Relaxed structures: Pm-3n V3Sb(100) on P213 CoSi(100)

4 cells of V3Sb(100) on 5 of CoSi(100), with [001] along [012]; the film is strained by −0.1% and −0.1% in the plane and +0.2% along its normal. The learned potential PET-MAD placed the film on the substrate, for up to three pairs of terminations. DFT then relaxed up to 6 Å on each side of the interface, with the rest of the substrate held and the rest of the film rigid, and the same atoms of each slab alone.

The interface (60 Co, 20 Sb, 60 Si and 60 V atoms), relaxed in r2SCAN+rVV10:
200
Lattice="4.3759 8.7518 0 -8.7518 4.3759 0 0 0 38.4" pbc="T T F"
Co 0.474 1.757 7.219
Si -1.705 2.561 7.153
Co -3.902 6.132 7.219
Co 0.473 6.132 7.219
Si -6.081 6.937 7.153
Si -1.705 6.937 7.153
Si 2.671 6.937 7.153
Co -3.902 10.508 7.219
Co 0.474 10.508 7.219
Si -1.705 11.313 7.153
Si -3.958 3.941 7.795
Si 0.418 3.941 7.795
Si -3.958 8.317 7.795
Si 0.418 8.317 7.795
Si -3.958 12.693 7.795
Co -6.108 4.793 8.028
Co -1.732 4.793 8.028
Co -6.108 9.169 8.028
Co -1.732 9.169 8.028
Co 2.644 9.169 8.028
Si -0.408 1.772 9.295
Co -2.637 2.651 9.308
Si -4.784 6.148 9.295
Si -0.408 6.148 9.295
Co -7.013 7.027 9.308
Co -2.637 7.027 9.308
Co 1.739 7.027 9.308
Si -4.784 10.524 9.295
Si -0.408 10.524 9.295
Co -2.637 11.402 9.308
Si -6.983 4.781 10.109
Si -2.607 4.781 10.109
Si 1.769 4.781 10.109
Si -2.607 9.157 10.109
Si 1.769 9.157 10.109
Co -4.836 3.902 10.189
Co -0.46 3.902 10.189
Co -4.836 8.278 10.189
Co -0.46 8.278 10.189
Co 3.916 8.278 10.189
Co 0.455 1.722 11.441
Co -3.921 6.098 11.441
Co 0.455 6.098 11.441
Co -3.921 10.474 11.441
Co 0.455 10.474 11.441
Si -1.78 2.591 11.482
Si -6.156 6.967 11.482
Si -1.78 6.967 11.482
Si 2.596 6.967 11.482
Si -1.78 11.343 11.482
Si -3.966 3.966 12.296
Si 0.41 3.966 12.296
Co -6.108 4.832 12.342
Co -1.732 4.832 12.342
Si -3.966 8.342 12.296
Si 0.41 8.342 12.296
Co -6.108 9.207 12.342
Co -1.732 9.207 12.342
Co 2.644 9.207 12.342
Si -3.966 12.718 12.296
Co -2.644 2.644 13.618
Co -7.019 7.019 13.618
Co -2.644 7.019 13.618
Co 1.732 7.019 13.618
Co -2.644 11.395 13.618
Si -0.41 1.778 13.664
Si -4.786 6.154 13.664
Si -0.41 6.154 13.664
Si -4.786 10.53 13.664
Si -0.41 10.53 13.664
Co -4.84 3.906 14.53
Co -0.455 3.928 14.52
Si -6.97 4.78 14.481
Si -2.609 4.784 14.469
Si 1.788 4.789 14.479
Co -4.833 8.295 14.539
Co -0.459 8.295 14.526
Co 3.933 8.294 14.527
Si -2.6 9.156 14.492
Si 1.782 9.158 14.478
Co 0.466 1.728 15.788
Si -1.761 2.595 15.838
Co -3.931 6.092 15.806
Co 0.462 6.107 15.791
Si -6.15 6.972 15.848
Si -1.783 6.97 15.846
Si 2.628 6.968 15.842
Co -3.919 10.456 15.819
Co 0.452 10.468 15.809
Si -1.783 11.315 15.877
Si 0.407 3.996 16.639
Si -3.995 3.944 16.663
Co -6.122 4.8 16.713
Co -1.749 4.84 16.677
Si -3.997 8.337 16.712
Si 0.392 8.341 16.661
Co 2.69 9.22 16.683
Si -3.94 12.722 16.685
Co -6.091 9.238 16.764
Co -1.754 9.159 16.773
Co -7.059 7.085 17.941
Co 1.718 7.057 17.925
Co -2.635 2.618 17.973
Co -2.699 6.966 17.975
Co -2.656 11.361 17.992
Si -4.892 6.121 18.062
Si -0.423 6.187 18.12
Si -0.385 10.505 18.062
Si -0.387 1.782 18.163
Si -4.76 10.49 18.229
Si -2.697 4.687 18.745
Co -0.523 3.99 18.771
Si 1.768 9.281 18.765
Co -4.893 3.884 18.927
Si 1.772 4.99 18.945
Co 4.029 8.402 18.878
Si -6.972 4.861 18.979
Co -4.931 8.201 18.997
Co -0.391 8.285 18.966
Si -2.759 8.916 19.046
V 0.885 3.075 20.181
V -3.605 6.223 20.23
V 2.451 7.379 20.18
V -1.433 10.486 20.259
V -1.494 1.732 20.887
V -3.793 3.079 21.101
V 0.639 6.17 21.201
V -1.66 7.449 21.229
V -5.915 4.093 21.324
Sb -1.497 4.559 21.271
V -8.177 5.142 21.272
V -5.968 9.492 21.33
Sb -3.804 11.213 21.337
V -3.662 8.521 21.418
Sb 0.576 9.031 21.357
Sb -5.816 6.779 21.548
V 0.669 3.477 22.562
V -3.661 5.684 22.58
V 2.747 7.866 22.553
V -1.582 10.109 22.599
Sb -0.505 1.31 23.73
Sb -4.819 3.531 23.769
V -2.08 3.547 23.776
V -1.04 5.678 23.766
Sb 1.698 5.683 23.784
Sb -2.631 7.901 23.824
V 0.1 7.895 23.784
V -4.31 10.102 23.814
V 1.15 10.061 23.809
V -3.2 12.252 23.812
V -6.513 5.693 23.883
V -5.373 7.91 23.882
V 0.601 3.473 25.015
V -3.736 5.714 25.03
V 2.793 7.876 25.006
V -1.541 10.126 25.036
V -1.564 1.873 26.246
V -3.752 2.968 26.245
V -5.94 4.061 26.246
Sb -1.564 4.608 26.245
V -8.128 5.156 26.245
V 0.624 6.249 26.246
Sb -5.94 6.796 26.245
V -1.564 7.344 26.245
V -3.752 8.437 26.246
Sb 0.624 8.984 26.245
V -5.94 9.532 26.245
Sb -3.752 11.172 26.245
V 0.621 3.51 27.477
V -3.755 5.699 27.477
V 2.809 7.886 27.477
V -1.567 10.074 27.477
Sb -0.473 1.323 28.604
Sb -4.849 3.511 28.604
Sb 1.715 5.699 28.604
Sb -2.661 7.887 28.604
V -2.108 3.523 28.742
V -6.484 5.711 28.742
V 0.08 7.899 28.742
V -4.296 10.087 28.742
V -1.027 5.689 28.756
V -5.403 7.877 28.756
V 1.161 10.065 28.756
V -3.215 12.253 28.756
V 0.618 3.511 29.986
V -3.758 5.699 29.986
V 2.806 7.887 29.986
V -1.57 10.075 29.986
V -1.532 1.831 30.943
V -3.808 2.968 30.942
V -5.907 4.019 30.943
V -8.184 5.156 30.942
V 0.656 6.207 30.943
V -1.62 7.344 30.942
V -3.72 8.395 30.943
V -5.996 9.532 30.942
Sb -1.578 4.591 31.338
Sb -5.954 6.779 31.338
Sb 0.61 8.967 31.338
Sb -3.766 11.155 31.338

The strained slab of Pm-3n V3Sb(100) alone (20 Sb and 60 V atoms), relaxed in r2SCAN+rVV10:
80
Lattice="4.3759 8.7518 0 -8.7518 4.3759 0 0 0 25.6" pbc="T T F"
V 1.079 4.434 7.175
V -4.221 4.774 7.179
V 2.342 6.961 7.177
V -1.111 10.995 7.177
Sb -1.572 4.599 8.081
Sb -5.95 6.788 8.081
Sb 0.614 8.976 8.081
Sb -3.761 11.163 8.081
V -1.454 1.803 8.441
V -8.258 5.205 8.44
V -1.691 7.392 8.44
V -3.644 8.369 8.44
V -3.712 2.935 8.533
V -5.998 4.077 8.534
V 0.567 6.265 8.535
V -5.9 9.499 8.534
V 0.594 3.464 9.429
V -3.741 5.733 9.427
V 2.822 7.921 9.428
V -1.593 10.029 9.428
V -2.092 3.553 10.732
V -1.054 5.645 10.731
V -6.474 5.744 10.732
V -5.424 7.83 10.731
V 0.09 7.933 10.732
V 1.14 10.018 10.731
V -4.28 10.117 10.732
V -3.242 12.209 10.731
Sb -0.479 1.317 10.867
Sb -4.855 3.505 10.858
Sb 1.709 5.693 10.858
Sb -2.667 7.881 10.865
V 0.618 3.511 12.019
V -3.764 5.686 12.019
V 2.799 7.874 12.019
V -1.57 10.075 12.019
V -1.571 1.867 13.239
V -3.76 2.961 13.239
V -5.947 4.054 13.239
Sb -1.571 4.602 13.239
V -8.136 5.149 13.239
V 0.617 6.242 13.239
Sb -5.947 6.79 13.239
V -1.572 7.337 13.239
V -3.759 8.43 13.239
Sb 0.616 8.978 13.239
V -5.948 9.525 13.239
Sb -3.76 11.166 13.239
V 0.613 3.504 14.47
V -3.763 5.692 14.47
V 2.801 7.88 14.47
V -1.575 10.068 14.47
Sb -0.48 1.317 15.597
Sb -4.856 3.505 15.597
Sb 1.708 5.693 15.597
Sb -2.668 7.881 15.597
V -2.116 3.517 15.735
V -6.492 5.705 15.735
V -1.034 5.682 15.75
V -5.41 7.87 15.75
V 0.072 7.893 15.735
V -4.304 10.081 15.735
V 1.154 10.058 15.75
V -3.222 12.246 15.75
V 0.611 3.505 16.98
V -3.765 5.693 16.98
V 2.798 7.881 16.98
V -1.577 10.069 16.98
V -1.539 1.825 17.936
V -3.816 2.962 17.935
V -5.915 4.013 17.936
V -8.192 5.149 17.935
V 0.649 6.201 17.936
V -1.628 7.337 17.935
V -3.727 8.389 17.936
V -6.004 9.525 17.935
Sb -1.585 4.585 18.332
Sb -5.961 6.773 18.332
Sb 0.602 8.961 18.332
Sb -3.773 11.149 18.332

The interface (60 Co, 20 Sb, 60 Si and 60 V atoms), relaxed in r2SCAN+rVV10:
200
Lattice="4.3759 8.7518 0 -8.7518 4.3759 0 0 0 38.4" pbc="T T F"
Si -1.705 2.561 6.994
Si -6.081 6.937 6.994
Si -1.705 6.937 6.994
Si 2.671 6.937 6.994
Si -1.705 11.313 6.994
Co 0.474 1.757 7.061
Co -3.902 6.132 7.061
Co 0.473 6.132 7.061
Co -3.902 10.508 7.061
Co 0.474 10.508 7.061
Si -3.958 3.941 7.637
Si 0.418 3.941 7.637
Si -3.958 8.317 7.637
Si 0.418 8.317 7.637
Si -3.958 12.693 7.637
Co -6.108 4.793 7.87
Co -1.732 4.793 7.87
Co -6.108 9.169 7.87
Co -1.732 9.169 7.87
Co 2.644 9.169 7.87
Si -0.408 1.772 9.136
Co -2.637 2.651 9.149
Si -4.784 6.148 9.136
Si -0.408 6.148 9.136
Co -7.013 7.027 9.149
Co -2.637 7.027 9.149
Co 1.739 7.027 9.149
Si -4.784 10.524 9.136
Si -0.408 10.524 9.136
Co -2.637 11.402 9.149
Co -4.836 3.902 10.03
Co -0.46 3.902 10.03
Si -6.983 4.781 9.951
Si -2.607 4.781 9.951
Si 1.769 4.781 9.951
Co -4.836 8.278 10.03
Co -0.46 8.278 10.03
Co 3.916 8.278 10.03
Si -2.607 9.157 9.951
Si 1.769 9.157 9.951
Co 0.455 1.722 11.282
Si -1.78 2.591 11.323
Co -3.921 6.098 11.282
Co 0.455 6.098 11.282
Si -6.156 6.967 11.323
Si -1.78 6.967 11.323
Si 2.596 6.967 11.323
Co -3.921 10.474 11.282
Co 0.455 10.474 11.282
Si -1.78 11.343 11.323
Si -3.966 3.966 12.137
Si 0.41 3.966 12.137
Si -3.966 8.342 12.137
Si 0.41 8.342 12.137
Si -3.966 12.718 12.137
Co -6.108 4.832 12.183
Co -1.732 4.832 12.183
Co -6.108 9.207 12.183
Co -1.732 9.207 12.183
Co 2.644 9.207 12.183
Si -0.41 1.778 13.505
Co -2.644 2.644 13.46
Si -4.786 6.154 13.505
Si -0.41 6.154 13.505
Co -7.019 7.019 13.46
Co -2.644 7.019 13.46
Co 1.732 7.019 13.46
Si -4.786 10.53 13.505
Si -0.41 10.53 13.505
Co -2.644 11.395 13.46
Co -0.455 3.918 14.349
Si -6.962 4.785 14.319
Si -2.61 4.787 14.312
Si 1.787 4.784 14.319
Si -2.601 9.16 14.324
Si 1.778 9.157 14.321
Co -4.834 3.916 14.371
Co -4.831 8.292 14.377
Co -0.46 8.293 14.373
Co 3.927 8.289 14.368
Co 0.467 1.718 15.633
Co 0.461 6.101 15.632
Co 0.451 10.467 15.645
Si -1.774 2.585 15.676
Co -3.919 6.096 15.658
Si -6.134 6.966 15.719
Si -1.791 6.988 15.703
Si 2.609 6.97 15.7
Co -3.913 10.467 15.658
Si -1.764 11.338 15.711
Si 0.412 3.933 16.447
Si -3.98 3.958 16.531
Co -1.735 4.833 16.5
Si -3.987 8.332 16.544
Si 0.399 8.352 16.515
Co 2.668 9.191 16.548
Si -3.924 12.702 16.48
Co -6.066 4.845 16.552
Co -6.101 9.204 16.565
Co -1.757 9.208 16.566
Co -2.642 2.628 17.775
Co -2.688 7.027 17.845
Co 1.714 7.038 17.822
Co -2.65 11.376 17.848
Si -0.411 1.772 17.93
Si -0.432 6.172 17.886
Co -7.05 6.998 17.871
Si -4.814 10.53 17.979
Si -0.428 10.513 18.005
Si -4.81 6.151 18.121
Co -0.499 3.938 18.624
Si -6.969 4.78 18.631
Si -2.622 4.792 18.588
Si 1.577 4.848 18.558
Co 3.959 8.298 18.646
Co -0.497 8.342 18.696
Si -2.738 9.182 18.721
Si 1.793 9.201 18.695
Co -4.879 3.922 18.802
Co -4.886 8.34 18.793
V -6.029 6.457 20.505
V -3.752 10.915 20.463
V 0.553 3.335 20.606
V -3.734 5.683 20.595
V 2.583 7.672 20.605
V -1.522 10.073 20.632
Sb -3.711 2.893 20.726
Sb -1.516 7.19 20.672
V -1.501 4.466 20.802
Sb -8.37 4.97 20.82
V 0.595 8.873 20.82
Sb -5.955 9.314 20.856
V -5.996 3.975 21.684
V -3.708 8.26 21.741
V -1.649 1.792 21.93
V 0.608 6.096 21.885
Sb -4.856 6.097 23.054
V -2.12 6.112 23.141
V -1.047 8.297 23.117
Sb -2.683 10.489 23.054
V 0.059 10.503 23.135
V -3.208 3.929 23.161
Sb -0.449 3.901 23.155
V -7.579 6.069 23.161
V -6.493 8.245 23.188
Sb 1.709 8.286 23.158
V -5.41 10.473 23.171
V -4.321 12.636 23.176
V -1.576 1.731 24.322
V -5.957 3.918 24.297
V 0.613 6.099 24.323
V -3.772 8.287 24.282
Sb -3.766 2.818 25.562
V 0.609 3.365 25.562
V -1.578 4.459 25.563
Sb -8.142 5.006 25.562
V -3.766 5.553 25.562
V -5.954 6.647 25.563
Sb -1.578 7.194 25.562
V 2.797 7.741 25.562
V 0.61 8.835 25.563
Sb -5.954 9.382 25.562
V -1.579 9.929 25.562
V -3.766 11.023 25.563
V -1.578 1.723 26.762
V -5.954 3.911 26.762
V 0.61 6.099 26.762
V -3.766 8.287 26.762
V -3.225 3.905 28.024
Sb -0.486 3.912 27.954
V -7.601 6.093 28.024
Sb -4.862 6.1 27.954
V -2.123 6.107 28.023
V -6.499 8.294 28.023
V -1.037 8.281 28.024
Sb 1.702 8.288 27.954
V -5.413 10.469 28.024
Sb -2.674 10.476 27.954
V 0.065 10.482 28.023
V -4.311 12.67 28.023
V -1.579 1.726 29.288
V -5.955 3.914 29.288
V 0.609 6.102 29.288
V -3.767 8.29 29.288
V 0.495 3.425 30.404
V -1.461 4.402 30.411
V -3.881 5.613 30.404
V -5.837 6.59 30.411
V 2.683 7.801 30.404
V 0.727 8.778 30.411
V -1.693 9.989 30.404
V -3.649 10.966 30.411
Sb -3.767 2.819 30.562
Sb -8.143 5.007 30.562
Sb -1.579 7.195 30.562
Sb -5.955 9.383 30.562
V -1.561 1.76 31.493
V -5.937 3.948 31.493
V 0.627 6.136 31.493
V -3.749 8.323 31.493

The strained slab of Pm-3n V3Sb(100) alone (20 Sb and 60 V atoms), relaxed in r2SCAN+rVV10:
80
Lattice="4.3759 8.7518 0 -8.7518 4.3759 0 0 0 25.6" pbc="T T F"
Sb -3.77 2.778 7.226
Sb -8.145 4.966 7.226
Sb -1.552 7.212 7.226
Sb -5.928 9.4 7.226
V 0.757 3.286 7.724
V -1.701 4.515 7.723
V -3.616 5.473 7.726
V -6.081 6.705 7.725
V 2.857 7.706 7.726
V 0.572 8.848 7.727
V -1.522 9.895 7.725
V -3.8 11.035 7.726
V -1.58 1.687 8.64
V -5.956 3.875 8.64
V 0.634 6.113 8.64
V -3.742 8.302 8.64
V -3.222 3.874 9.872
V -7.597 6.062 9.872
V -2.101 6.115 9.871
V -6.477 8.303 9.872
V -1.026 8.263 9.879
V -5.402 10.451 9.879
V 0.081 10.478 9.879
V -4.295 12.665 9.879
Sb -0.474 3.9 9.992
Sb -4.849 6.088 9.991
Sb 1.715 8.276 10.019
Sb -2.661 10.464 10.02
V -1.567 1.711 11.143
V -5.943 3.9 11.143
V 0.621 6.088 11.143
V -3.755 8.275 11.143
Sb -3.754 2.807 12.381
V 0.621 3.354 12.381
V -1.566 4.448 12.382
Sb -8.13 4.995 12.381
V -3.755 5.542 12.381
V -5.942 6.636 12.382
Sb -1.566 7.183 12.381
V 2.809 7.73 12.381
V 0.622 8.824 12.382
Sb -5.942 9.371 12.381
V -1.567 9.918 12.381
V -3.754 11.012 12.382
V -1.566 1.712 13.581
V -5.942 3.9 13.581
V 0.622 6.088 13.581
V -3.754 8.276 13.581
V -3.213 3.895 14.843
Sb -0.474 3.901 14.773
V -7.589 6.083 14.843
Sb -4.85 6.089 14.773
V -2.111 6.096 14.842
V -6.487 8.284 14.842
V -1.025 8.271 14.843
Sb 1.714 8.277 14.773
V -5.401 10.458 14.843
Sb -2.662 10.465 14.773
V 0.077 10.472 14.842
V -4.299 12.659 14.842
V -1.567 1.715 16.107
V -5.943 3.903 16.107
V 0.621 6.091 16.107
V -3.755 8.279 16.107
V 0.506 3.414 17.223
V -1.45 4.392 17.23
V -3.87 5.602 17.223
V -5.826 6.58 17.23
V 2.694 7.79 17.223
V 0.738 8.768 17.23
V -1.682 9.978 17.223
V -3.638 10.955 17.23
Sb -3.755 2.808 17.381
Sb -8.131 4.996 17.381
Sb -1.567 7.184 17.381
Sb -5.943 9.372 17.381
V -1.55 1.749 18.312
V -5.926 3.937 18.312
V 0.638 6.125 18.312
V -3.738 8.313 18.312
